Relaxed structures: P-6m2 WN(10-10) on R-3m CdCN2(01-12)

9 cells of WN(10-10) on 4 of CdCN2(01-12), with [1-211] along [4-1-3-1]; the film is strained by +3.3% and −2.4% in the plane and −0.1% along its normal. The learned potential PET-MAD placed the film on the substrate, for up to three pairs of terminations. DFT then relaxed up to 6 Å on each side of the interface, with the rest of the substrate held and the rest of the film rigid, and the same atoms of each slab alone.

The interface (28 C, 28 Cd, 101 N and 45 W atoms), relaxed in r2SCAN+rVV10:
202
Lattice="7.0657 5.2726 0 -7.0657 5.2726 0 0 0 43.2" pbc="T T F"
N -1.763 1.879 6.522
N 1.77 1.879 6.522
N -1.763 7.151 6.522
N 1.77 7.151 6.522
C -5.296 5.977 6.835
C -1.764 5.977 6.835
C 1.769 5.977 6.835
C 5.302 5.977 6.835
Cd -3.53 3.27 6.921
Cd 0.003 3.27 6.921
Cd 3.536 3.27 6.921
Cd 0.003 8.543 6.921
N -5.297 4.783 7.172
N -1.764 4.783 7.172
N 1.769 4.783 7.172
N 5.302 4.783 7.172
N -3.534 3.132 9.274
N -0.001 3.132 9.274
N 3.532 3.132 9.274
N -0.001 8.405 9.274
Cd -5.3 4.621 9.61
Cd -1.767 4.621 9.61
Cd 1.765 4.621 9.61
Cd 5.298 4.621 9.61
C 0 1.978 9.681
C -3.533 7.251 9.681
C 0 7.251 9.681
C 3.533 7.251 9.681
N 0.001 0.822 10.088
N -3.532 6.095 10.088
N 0.001 6.094 10.088
N 3.534 6.095 10.088
N -5.299 4.309 11.971
N -1.766 4.309 11.971
N 1.766 4.309 11.971
N 5.299 4.309 11.971
Cd 0 0.538 12.447
C -1.766 3.175 12.447
C 1.766 3.175 12.447
Cd -3.533 5.811 12.447
Cd 0 5.811 12.447
Cd 3.533 5.811 12.447
C -1.766 8.447 12.447
C 1.766 8.447 12.447
N -1.766 2.04 12.923
N 1.766 2.04 12.923
N -1.766 7.313 12.923
N 1.766 7.313 12.923
N 0 0.22 14.793
N -3.533 5.492 14.793
N 0 5.492 14.793
N 3.533 5.492 14.793
Cd -1.766 1.722 15.268
Cd 1.766 1.722 15.268
C -3.533 4.358 15.268
C 0 4.358 15.268
C 3.533 4.358 15.268
Cd -1.766 6.994 15.268
Cd 1.766 6.994 15.268
C 0 9.631 15.268
N -3.533 3.224 15.744
N 0 3.224 15.744
N 3.533 3.224 15.744
N 0 8.496 15.744
N -1.766 1.403 17.614
N 1.766 1.403 17.614
N -1.766 6.676 17.614
N 1.766 6.676 17.614
Cd -3.533 2.905 18.09
Cd 0 2.905 18.09
Cd 3.533 2.905 18.09
C -5.299 5.542 18.09
C -1.766 5.542 18.09
C 1.766 5.542 18.09
C 5.299 5.542 18.09
Cd 0 8.178 18.09
N -5.299 4.407 18.566
N -1.766 4.407 18.566
N 1.766 4.407 18.566
N 5.299 4.407 18.566
N -0.012 2.625 20.439
N -3.531 7.857 20.431
N 0 7.854 20.43
N 3.533 7.88 20.459
C 0.016 1.481 20.886
Cd -5.299 4.111 20.89
Cd -1.799 4.131 20.897
Cd 1.761 4.097 20.896
Cd 5.321 4.104 20.876
C -0.017 6.712 20.881
C 3.532 6.713 20.855
C -3.544 6.751 20.962
N 3.534 5.553 21.249
N 0.043 0.342 21.342
N -0.034 5.57 21.334
N -3.553 5.64 21.491
N -1.817 9.102 23.193
N 1.622 9.094 23.234
N 1.815 3.625 23.271
N -1.779 3.936 23.293
C 1.694 7.869 23.437
C -1.75 2.71 23.523
N 1.783 6.672 23.582
Cd 0.041 0.132 23.722
N -1.724 1.516 23.693
Cd 0.014 5.27 23.727
Cd 3.554 5.336 23.687
C 1.915 2.558 23.838
Cd -3.615 5.105 23.807
C -1.502 8.124 23.844
N -5.076 6.736 24.438
N -1.151 7.16 24.521
N 0.01 1.091 26.205
N -4.559 4.598 26.199
N -0.599 5.159 26.193
N 3.263 5.786 26.197
N -1.499 9.368 26.223
N -2.264 2.92 26.263
N 1.638 3.505 26.273
N -3.078 6.995 26.287
N 0.977 7.55 26.255
W -1.052 7.282 26.637
W -5.032 6.716 26.742
W 2.883 7.871 26.94
W -0.29 3.157 26.972
W 3.644 3.735 26.982
W -2.633 4.965 26.976
W 1.289 5.527 26.983
W 5.189 6.111 26.959
W 0.492 9.578 26.964
N 0.976 2.164 28.524
N -1.462 4.079 28.621
N 2.455 4.634 28.624
N 6.383 5.218 28.595
N -3.839 5.821 28.563
N 0.068 6.428 28.559
N 4.018 7.006 28.596
N -2.251 8.167 28.578
N 1.698 8.712 28.596
W -1.035 2.001 29.344
W -5.773 5.483 29.346
W -0.288 8.446 29.347
W 2.859 2.596 29.367
W -3.411 3.76 29.384
W 0.482 4.362 29.383
W 4.423 4.936 29.376
W -1.883 6.104 29.36
W 2.045 6.685 29.373
N 0.101 1.126 31.004
N -2.255 2.884 31.004
N 1.671 3.47 31.004
N -4.61 4.641 31.004
N -0.684 5.227 31.004
N 3.241 5.813 31.004
N -3.04 6.985 31.004
N 0.886 7.571 31.004
N -1.47 9.328 31.004
W -0.29 3.179 31.832
W 3.635 3.765 31.832
W -2.646 4.936 31.832
W 1.28 5.522 31.832
W 5.205 6.108 31.832
W -5.001 6.694 31.832
W -1.075 7.28 31.832
W 2.85 7.865 31.832
W 0.495 9.623 31.832
N 0.887 2.299 33.45
N -1.468 4.056 33.45
N 2.457 4.642 33.45
N 6.383 5.228 33.45
N -3.823 5.814 33.45
N 0.102 6.4 33.45
N 4.027 6.986 33.45
N -2.253 8.157 33.45
N 1.672 8.743 33.45
W -1.075 2.007 34.302
W 2.851 2.592 34.302
W -3.43 3.764 34.302
W 0.495 4.35 34.302
W 4.421 4.936 34.302
W -5.785 5.522 34.302
W -1.86 6.108 34.302
W 2.066 6.693 34.302
W -0.29 8.451 34.302
N 0.1 1.127 35.946
N -2.255 2.885 35.946
N 1.67 3.47 35.946
N -4.61 4.642 35.946
N -0.685 5.228 35.946
N 3.241 5.814 35.946
N -3.04 6.985 35.946
N 0.885 7.571 35.946
N -1.47 9.329 35.946
W -0.295 3.18 36.658
W 3.631 3.766 36.658
W -2.65 4.938 36.658
W 1.276 5.524 36.658
W 5.201 6.109 36.658
W -5.005 6.695 36.658
W -1.08 7.281 36.658
W 2.846 7.867 36.658
W 0.49 9.624 36.658

The strained slab of P-6m2 WN(10-10) alone (45 N and 45 W atoms), relaxed in r2SCAN+rVV10:
90
Lattice="7.0657 5.2726 0 -7.0657 5.2726 0 0 0 24" pbc="T T F"
N 0.083 1.165 6.761
N -2.273 2.923 6.761
N 1.653 3.509 6.761
N -4.628 4.68 6.761
N -0.702 5.266 6.761
N 3.223 5.852 6.761
N -3.058 7.024 6.761
N 0.868 7.61 6.761
N -1.488 9.367 6.761
W -0.31 3.216 7.475
W 3.615 3.802 7.475
W -2.665 4.973 7.475
W 1.26 5.559 7.475
W 5.186 6.145 7.475
W -5.021 6.731 7.475
W -1.095 7.317 7.475
W 2.83 7.902 7.475
W 0.475 9.66 7.475
N 0.867 2.337 9.132
N -1.488 4.095 9.132
N 2.437 4.68 9.132
N 6.363 5.266 9.132
N -3.843 5.852 9.132
N 0.082 6.438 9.132
N 4.008 7.024 9.132
N -2.273 8.195 9.132
N 1.652 8.781 9.132
W -1.096 2.044 9.903
W 2.83 2.63 9.903
W -3.451 3.801 9.903
W 0.475 4.387 9.903
W 4.4 4.973 9.903
W -5.806 5.559 9.903
W -1.881 6.145 9.903
W 2.045 6.73 9.903
W -0.31 8.488 9.903
N 0.082 1.164 11.552
N -2.274 2.921 11.552
N 1.652 3.507 11.552
N -4.629 4.679 11.552
N -0.703 5.265 11.552
N 3.222 5.851 11.552
N -3.059 7.022 11.552
N 0.867 7.608 11.552
N -1.489 9.366 11.552
W -0.309 3.216 12.381
W 3.616 3.802 12.381
W -2.665 4.974 12.381
W 1.261 5.56 12.381
W 5.186 6.146 12.381
W -5.02 6.731 12.381
W -1.094 7.317 12.381
W 2.831 7.903 12.381
W 0.476 9.661 12.381
N 0.868 2.336 13.999
N -1.487 4.094 13.999
N 2.438 4.68 13.999
N 6.364 5.266 13.999
N -3.842 5.851 13.999
N 0.083 6.437 13.999
N 4.008 7.023 13.999
N -2.272 8.195 13.999
N 1.653 8.781 13.999
W -1.094 2.044 14.85
W 2.832 2.63 14.85
W -3.449 3.802 14.85
W 0.476 4.388 14.85
W 4.402 4.973 14.85
W -5.804 5.559 14.85
W -1.879 6.145 14.85
W 2.046 6.731 14.85
W -0.309 8.489 14.85
N 0.081 1.165 16.495
N -2.274 2.922 16.495
N 1.651 3.508 16.495
N -4.629 4.68 16.495
N -0.704 5.265 16.495
N 3.222 5.851 16.495
N -3.059 7.023 16.495
N 0.866 7.609 16.495
N -1.489 9.366 16.495
W -0.314 3.218 17.206
W 3.612 3.804 17.206
W -2.669 4.975 17.206
W 1.257 5.561 17.206
W 5.182 6.147 17.206
W -5.024 6.733 17.206
W -1.099 7.319 17.206
W 2.827 7.904 17.206
W 0.472 9.662 17.206
